Relaxed structures: C2/m Ga2O3(100) on I-42d CuAlTe2(001)

2 cells of Ga2O3(100) on 1 of CuAlTe2(001), with [010] along [100]; the film is strained by +3.6% and −1.0% in the plane and −1.4% along its normal. The learned potential PET-MAD placed the film on the substrate, for up to three pairs of terminations. DFT then relaxed up to 6 Å on each side of the interface, with the rest of the substrate held and the rest of the film rigid, and the same atoms of each slab alone.

The interface (7 Al, 7 Cu, 32 Ga, 48 O and 14 Te atoms), relaxed in r2SCAN+rVV10:
108
Lattice="6.0173 0 0 0 6.0173 0 0 0 60.48" pbc="T T F"
Te 4.414 4.869 7.149
Cu 3.63 3.642 9.147
Al 5.474 5.573 9.242
Te 4.419 1.603 10.511
Te 1.518 4.511 10.468
Al 0.026 3.001 12.015
Cu 2.993 6.016 11.967
Te 1.504 1.451 13.497
Te 4.513 4.566 13.497
Cu 0 0 14.992
Al 3.009 3.009 14.992
Te 4.566 1.504 16.487
Te 1.451 4.513 16.487
Al 3.009 0 17.982
Cu 0 3.009 17.982
Te 1.504 1.558 19.477
Te 4.513 4.459 19.477
Al 0 0 20.972
Cu 3.009 3.009 20.972
Te 4.459 1.504 22.467
Te 1.558 4.513 22.467
Al 0.01 2.973 23.948
Cu 3.006 0.025 23.995
Te 4.592 4.584 25.443
Te 1.495 1.474 25.526
Al 2.55 3.548 26.746
Cu 0.568 5.361 26.831
Te 1.975 4.789 28.792
O 2.993 2.545 31.771
O 5.991 2.541 31.772
O 2.994 5.122 31.816
O 5.991 5.12 31.801
Ga 1.478 3.819 32.015
Ga 4.496 3.828 32.044
Ga 2.99 0.836 32.586
Ga 5.995 0.828 32.582
O 1.483 0.846 33.65
O 4.494 0.846 33.656
O 1.483 3.801 33.911
O 4.494 3.801 33.927
Ga 2.985 3.842 34.945
Ga 6.002 3.841 34.948
Ga 1.485 0.728 35.588
Ga 4.494 0.726 35.59
O 2.987 5.514 35.716
O 6 5.514 35.718
O 2.988 2.16 35.78
O 5.999 2.159 35.782
O 1.484 0.919 37.578
O 4.493 0.919 37.578
Ga 2.989 2.392 37.741
Ga 5.998 2.392 37.741
O 1.485 3.637 37.661
O 4.494 3.637 37.661
Ga 1.484 5.294 38.499
Ga 4.492 5.294 38.499
O 2.988 5.342 39.552
O 5.997 5.342 39.552
O 2.989 2.248 39.657
O 5.997 2.248 39.657
Ga 1.485 2.295 40.709
Ga 4.493 2.295 40.709
O 1.483 3.953 41.544
O 4.492 3.953 41.544
Ga 2.988 5.198 41.468
Ga 5.996 5.198 41.468
O 1.484 0.654 41.631
O 4.492 0.654 41.631
O 2.989 5.426 43.437
O 5.997 5.426 43.437
O 2.99 2.127 43.52
O 5.998 2.127 43.52
Ga 1.485 0.882 43.6
Ga 4.494 0.882 43.6
Ga 2.988 3.783 44.357
Ga 5.997 3.783 44.357
O 1.484 3.832 45.41
O 4.492 3.832 45.41
O 1.484 0.738 45.516
O 4.493 0.738 45.516
Ga 2.989 0.785 46.568
Ga 5.998 0.785 46.568
Ga 1.484 3.688 47.327
Ga 4.492 3.688 47.327
O 2.988 2.442 47.402
O 5.996 2.442 47.402
O 2.988 5.161 47.49
O 5.997 5.161 47.49
O 1.482 3.913 49.287
O 4.49 3.913 49.287
O 1.482 0.561 49.352
O 4.491 0.561 49.352
Ga 2.986 5.35 49.491
Ga 5.995 5.35 49.491
Ga 1.483 2.233 50.121
Ga 4.492 2.233 50.121
O 2.988 2.275 51.148
O 5.996 2.275 51.148
O 2.989 5.228 51.433
O 5.997 5.228 51.433
Ga 1.485 5.241 52.504
Ga 4.493 5.241 52.504
Ga 2.987 2.242 53.035
Ga 5.996 2.242 53.035
O 1.483 0.953 53.29
O 4.492 0.953 53.29
O 1.485 3.523 53.314
O 4.493 3.523 53.314

The strained slab of C2/m Ga2O3(100) alone (32 Ga and 48 O atoms), relaxed in r2SCAN+rVV10:
80
Lattice="6.0173 0 0 0 6.0173 0 0 0 34.56" pbc="T T F"
O 2.99 2.549 6.519
O 5.998 2.549 6.518
O 2.99 5.12 6.539
O 5.998 5.12 6.538
Ga 1.485 3.831 6.786
Ga 4.494 3.831 6.786
Ga 2.99 0.831 7.32
Ga 5.998 0.831 7.32
O 1.485 0.843 8.391
O 4.494 0.842 8.391
O 1.485 3.805 8.67
O 4.494 3.805 8.67
Ga 2.989 3.843 9.698
Ga 5.998 3.843 9.698
Ga 1.485 0.728 10.332
Ga 4.494 0.728 10.332
O 2.99 2.159 10.525
O 5.998 2.159 10.525
O 2.99 5.516 10.462
O 5.998 5.516 10.462
O 1.485 0.918 12.324
O 4.494 0.918 12.324
O 1.486 3.636 12.407
O 4.495 3.636 12.407
Ga 2.99 2.391 12.487
Ga 5.999 2.391 12.487
Ga 1.485 5.292 13.244
Ga 4.493 5.292 13.244
O 2.989 5.341 14.297
O 5.998 5.341 14.297
O 2.99 2.246 14.403
O 5.998 2.246 14.403
Ga 1.485 2.293 15.455
Ga 4.494 2.293 15.455
Ga 2.989 5.196 16.213
Ga 5.997 5.196 16.213
O 1.484 3.951 16.289
O 4.493 3.951 16.289
O 1.485 0.652 16.377
O 4.493 0.652 16.377
O 2.989 5.425 18.182
O 5.998 5.425 18.182
Ga 1.486 0.88 18.346
Ga 4.495 0.88 18.346
O 2.99 2.125 18.266
O 5.999 2.125 18.266
Ga 2.989 3.782 19.103
Ga 5.998 3.782 19.103
O 1.485 3.83 20.156
O 4.493 3.83 20.156
O 1.485 0.736 20.261
O 4.494 0.736 20.261
Ga 2.99 0.783 21.314
Ga 5.998 0.783 21.314
O 2.989 2.441 22.148
O 5.997 2.441 22.148
Ga 1.484 3.686 22.072
Ga 4.493 3.686 22.072
O 2.989 5.159 22.235
O 5.998 5.159 22.235
O 1.482 3.912 24.033
O 4.491 3.912 24.033
O 1.483 0.559 24.098
O 4.492 0.559 24.098
Ga 2.987 5.348 24.236
Ga 5.996 5.348 24.236
Ga 1.484 2.231 24.867
Ga 4.493 2.231 24.867
O 2.988 2.273 25.894
O 5.997 2.273 25.894
O 2.99 5.226 26.178
O 5.998 5.226 26.178
Ga 1.485 5.239 27.25
Ga 4.494 5.239 27.25
Ga 2.988 2.241 27.781
Ga 5.997 2.241 27.781
O 1.484 0.951 28.036
O 4.492 0.951 28.036
O 1.485 3.521 28.06
O 4.494 3.521 28.06
